Relaxed surfaces of Si5Fe11 (I4/mmm)

Miller indices refer to the conventional cell with roughly a = 5.5 Å, c = 11.1 Å. A slab's termination, or an adsorbate's site, needn't be the most stable one. Unless it was free, the lattice is the bulk crystal's, which may come from another functional.

A (110) slab (33 Fe and 15 Si atoms, net moment 67 μB), relaxed in r2SCAN with the first 16 atoms held:
48
Lattice="6.7769 0 0 -2.2467 6.3937 0 0 0 23.9674" pbc="T T F"
Fe 3.388 0 11.02
Si 1.133 1.598 11.02
Fe 3.381 2.407 10.988
Fe -1.123 3.197 11.02
Fe 1.15 3.987 10.988
Si 3.398 4.795 11.02
Fe 5.662 0.79 11.053
Fe -1.131 5.603 11.053
Si 0 0 12.979
Fe 2.229 0.782 12.979
Si 4.485 1.624 12.979
Fe -0.002 2.362 12.979
Fe 2.265 3.197 12.979
Fe 4.532 4.031 12.979
Si 0.046 4.77 12.979
Fe 2.301 5.612 12.979
Si 1.11 1.567 6.887
Si 3.42 4.827 6.887
Fe 3.388 0 6.993
Fe 5.661 0.79 6.997
Fe -1.123 3.197 6.993
Fe -1.131 5.603 6.997
Fe 3.337 2.437 7.166
Fe 1.193 3.956 7.166
Fe 0 0 9.044
Fe 2.282 0.858 8.958
Fe 0.053 2.438 8.958
Fe 4.477 3.956 8.958
Fe 2.248 5.536 8.958
Si 4.589 1.55 9.094
Si -0.059 4.843 9.094
Si 2.265 3.197 9.195
Fe 3.388 0 14.945
Fe 5.662 0.79 14.931
Si 1.109 1.565 14.901
Fe -1.123 3.197 14.945
Si 3.421 4.828 14.901
Fe -1.132 5.604 14.931
Fe 3.362 2.42 15.14
Fe 1.168 3.974 15.14
Fe 0 0 16.883
Fe 2.375 0.935 16.968
Si 4.74 1.443 16.991
Fe 0.095 2.551 16.968
Fe 4.435 3.843 16.968
Si -0.21 4.951 16.991
Fe 2.155 5.458 16.968
Si 2.265 3.197 17.535

A (102) slab (66 Fe and 30 Si atoms, net moment 131.2 μB), relaxed in r2SCAN:
96
Lattice="5.5409 0 0 0 15.656 0 0 0 23.988" pbc="T T F"
Si 0 9.897 6.761
Fe 1.364 11.834 6.829
Fe 4.177 11.834 6.829
Si 2.77 1.983 6.865
Fe 2.77 9.876 6.857
Fe 1.381 0.081 6.972
Fe 4.16 0.081 6.972
Si 0 13.787 6.98
Fe 2.77 13.766 7.05
Si 0 2.001 7.106
Fe 1.414 3.912 7.066
Fe 4.127 3.912 7.066
Si 0 5.848 7.101
Fe 2.77 5.93 7.142
Fe 1.286 7.905 7.22
Fe 4.255 7.905 7.22
Fe 1.358 9.677 8.862
Fe 4.183 9.677 8.862
Fe 0 11.735 8.885
Si 2.77 11.694 8.875
Fe 0 0.015 8.991
Si 2.77 0.007 9.047
Fe 1.451 1.964 8.989
Fe 4.09 1.964 8.989
Fe 1.421 13.692 8.995
Fe 4.12 13.692 8.995
Fe 0 3.893 9.065
Fe 1.382 5.862 9.1
Fe 4.159 5.862 9.1
Si 2.77 3.945 9.158
Si 2.77 7.74 9.192
Si 0 7.697 9.254
Fe 2.77 9.774 10.898
Fe 1.404 11.744 10.868
Fe 4.137 11.744 10.868
Si 0 1.901 11.02
Fe 2.77 1.934 11.022
Si 0 9.777 10.978
Si 0 13.686 10.973
Si 2.77 13.691 11.008
Fe 1.396 15.61 10.982
Fe 4.145 15.61 10.982
Fe 1.355 3.881 11.08
Fe 4.185 3.881 11.08
Si 0 5.841 11.116
Fe 2.77 5.829 11.123
Fe 1.363 7.805 11.075
Fe 4.178 7.805 11.075
Fe 1.407 9.764 12.913
Fe 4.133 9.764 12.913
Fe 0 11.74 12.865
Si 2.77 11.729 12.872
Fe 1.415 13.688 12.908
Fe 4.126 13.688 12.908
Si 2.77 0.012 12.968
Fe 1.374 1.959 13.006
Fe 4.166 1.959 13.006
Si 0 3.878 12.98
Si 2.77 3.883 13.015
Si 2.77 7.792 13.01
Fe 0 15.635 12.966
Fe 1.367 5.825 13.12
Fe 4.174 5.825 13.12
Fe 0 7.795 13.09
Si 2.77 9.872 14.734
Si 0 9.829 14.796
Si 0 13.624 14.83
Si 0 1.906 14.941
Fe 1.389 11.707 14.888
Fe 4.152 11.707 14.888
Fe 2.77 13.676 14.923
Fe 2.77 1.898 14.997
Fe 1.35 3.877 14.993
Fe 4.191 3.877 14.993
Fe 1.319 15.605 14.999
Fe 4.221 15.605 14.999
Fe 2.77 5.834 15.103
Si 0 5.875 15.113
Fe 1.413 7.892 15.126
Fe 4.128 7.892 15.126
Fe 1.484 9.664 16.768
Fe 4.057 9.664 16.768
Fe 0 11.639 16.845
Fe 0 3.803 16.938
Si 2.77 11.721 16.887
Fe 1.356 13.657 16.922
Fe 4.185 13.657 16.922
Si 2.77 15.568 16.882
Fe 1.39 1.832 17.016
Fe 4.151 1.832 17.016
Si 2.77 3.782 17.008
Fe 0 7.693 17.131
Si 0 15.586 17.123
Fe 1.406 5.735 17.159
Fe 4.135 5.735 17.159
Si 2.77 7.672 17.227

A (103) slab (44 Fe and 20 Si atoms, net moment 88.9 μB), relaxed in r2SCAN with the first 24 atoms held:
64
Lattice="5.5409 0 0 -2.7704 9.9827 0 0 0 26.0586" pbc="T T F"
Fe 2.77 1.531 10.906
Si 0 1.556 10.944
Fe 1.408 3.478 11.29
Fe 4.133 3.478 11.29
Si 0 5.37 11.674
Si 2.77 5.37 11.674
Fe -1.408 7.261 12.057
Fe 1.408 7.261 12.057
Si 0 9.183 12.404
Fe 2.77 9.208 12.441
Fe 1.408 1.133 12.85
Fe 4.133 1.133 12.85
Fe 0 3.063 13.208
Si 2.77 3.063 13.208
Fe 1.408 4.992 13.566
Fe 4.133 4.992 13.566
Fe 0 6.901 13.976
Si 2.77 6.926 14.013
Fe -1.362 8.848 14.359
Fe 1.362 8.848 14.359
Si 0 0.756 14.743
Si 2.77 0.756 14.743
Fe 1.408 2.648 15.126
Fe 4.133 2.648 15.126
Si 0 2.257 7.016
Fe 2.77 2.174 7.055
Fe 1.387 4.147 7.294
Fe 4.153 4.147 7.294
Si 0 6.064 7.775
Fe 2.77 6.056 7.839
Fe -1.392 8.044 8.088
Fe 1.392 8.045 8.087
Si 2.77 9.958 8.403
Si 0 9.929 8.591
Fe 1.369 1.832 8.926
Fe 4.172 1.833 8.926
Fe 0 3.793 9.313
Si 2.77 3.761 9.323
Fe -1.41 5.711 9.739
Fe 1.41 5.712 9.739
Si 2.77 7.64 10.134
Fe 0 7.658 10.084
Fe -1.448 9.59 10.443
Fe 1.448 9.59 10.443
Si 0 4.522 15.486
Fe 2.771 4.61 15.587
Fe -1.311 6.489 15.978
Fe 1.311 6.489 15.978
Fe 2.771 8.419 16.322
Si 0 8.45 16.277
Fe 1.405 0.372 16.678
Fe 4.136 0.371 16.678
Si 2.771 2.321 16.989
Fe 0 2.301 17.057
Fe 1.358 4.232 17.654
Fe 4.182 4.232 17.654
Si 2.771 6.172 17.827
Si 0 6.169 18.044
Fe -1.392 8.092 18.333
Fe 1.392 8.092 18.333
Si 0 0.129 18.649
Fe 2.771 0.104 18.597
Fe 1.43 2.145 19.013
Fe 4.111 2.145 19.013

A (101) slab (33 Fe and 15 Si atoms, net moment 63.9 μB), relaxed in r2SCAN with the first 20 atoms held:
48
Lattice="5.5409 0 0 -2.7704 6.1848 0 0 0 28.3689" pbc="T T F"
Fe 0 1.231 11.391
Si 2.77 1.191 11.371
Fe -1.408 5.535 12.024
Fe 1.408 5.535 12.024
Si 0 3.703 12.63
Si 2.77 3.703 12.63
Fe 1.408 1.87 13.235
Fe 4.133 1.87 13.235
Si 0 0.03 13.888
Fe 0 6.175 13.868
Fe -1.408 4.315 14.46
Fe 1.408 4.315 14.46
Fe 0 2.462 15.106
Si 2.77 2.462 15.106
Fe 1.408 0.609 15.753
Fe 4.133 0.609 15.753
Si 0 4.894 16.325
Fe 2.77 4.934 16.345
Fe 1.408 3.053 16.978
Fe 4.133 3.053 16.978
Fe 1.403 2.08 7.014
Fe 4.138 2.08 7.014
Si 0 0.148 7.504
Si 2.77 0.149 7.65
Fe -1.414 4.368 8.046
Fe 1.414 4.368 8.046
Fe 2.77 2.499 8.918
Si 0 2.529 9.002
Fe 1.335 0.61 9.478
Fe 4.206 0.61 9.478
Fe 0 4.949 10.073
Si 2.77 4.935 10.156
Fe 1.41 3.107 10.803
Fe 4.131 3.107 10.803
Si 0 1.224 17.503
Si 2.77 1.245 17.463
Fe -1.359 5.535 18.328
Fe 1.359 5.535 18.328
Fe 0 3.52 18.919
Si 2.77 3.562 18.882
Fe 1.421 1.551 19.442
Fe 4.12 1.551 19.442
Si 0 5.832 20.363
Fe 2.77 5.945 20.377
Fe -1.409 3.964 20.879
Fe 1.409 3.964 20.879
Si 0 2.111 21.339
Fe 2.77 2.01 21.356
